Relaxed crystal structures

TlSH (P21/m), relaxed in r2SCAN+rVV10:
{"group": "P2_1/m", "cell": {"a": 3.86, "b": 5.323, "c": 6.417, "beta": 110.7}, "sites": [["Tl", "2e", 0.3022, 0.25, 0.2977], ["S", "2e", 0.1542, 0.25, 0.7875], ["H", "2e", 0.527, 0.25, 0.883]]}

CsCuS (Cmcm), relaxed in r2SCAN+rVV10:
{"group": "Cmcm", "cell": {"a": 7.016, "b": 10.423, "c": 5.521}, "sites": [["Cu", "4a", 0, 0, 0], ["S", "4c", 0, 0.1558, 0.25], ["Cs", "4c", 0, 0.6553, 0.25]]}

SiSeS (I212121), relaxed in r2SCAN+rVV10:
{"group": "I2_12_12_1", "cell": {"a": 5.717, "b": 5.54, "c": 8.963}, "sites": [["Si", "4c", 0, 0.25, 0.1291], ["S", "4a", 0.7849, 0, 0.25], ["Se", "4b", 0.25, 0.0081, 0]]}

SiSeS (I4122), relaxed in r2SCAN+rVV10:
{"group": "I4_122", "cell": {"a": 5.292, "c": 20.678}, "sites": [["Si", "8c", 0, 0, 0.066], ["S", "8e", 0.7802, 0.2198, 0], ["Se", "8f", 0.2679, 0.25, 0.125]]}

SiSeS (Pna21), relaxed in r2SCAN+rVV10:
{"group": "Pna2_1", "cell": {"a": 5.901, "b": 7.939, "c": 6.011}, "sites": [["Si", "4a", 0.076, 0.1297, 0.378], ["Se", "4a", 0.0561, 0.123, -0.0031], ["S", "4a", 0.0791, 0.6427, 0.992]]}

SiSeS (Pna21), relaxed in r2SCAN+rVV10:
{"group": "Pna2_1", "cell": {"a": 6.14, "b": 7.851, "c": 5.841}, "sites": [["Si", "4a", 0.0673, 0.1198, 0.372], ["S", "4a", 0.0483, 0.1172, 0.004], ["Se", "4a", 0.0808, 0.6329, 0.9994]]}

CsKS (Pnma), relaxed in PBEsol:
{"group": "Pnma", "cell": {"a": 8.49, "b": 5.068, "c": 9.389}, "sites": [["S", "4c", 0.2754, 0.25, 0.1103], ["K", "4c", 0.1455, 0.25, 0.4253], ["Cs", "4c", 0.0229, 0.25, 0.8229]]}

KCuS (Pnma), relaxed in r2SCAN+rVV10:
{"group": "Pnma", "cell": {"a": 10.322, "b": 5.154, "c": 6.436}, "sites": [["Cu", "4a", 0, 0, 0], ["S", "4c", 0.1412, 0.25, 0.1362], ["K", "4c", 0.1827, 0.25, 0.62]]}

KCuS (Pnma), relaxed in HSE06:
{"group": "Pnma", "cell": {"a": 11.48, "b": 5.42, "c": 6.214}, "sites": [["Cu", "4a", 0, 0, 0], ["S", "4c", 0.1459, 0.25, 0.0096], ["K", "4c", 0.2039, 0.25, 0.5093]]}
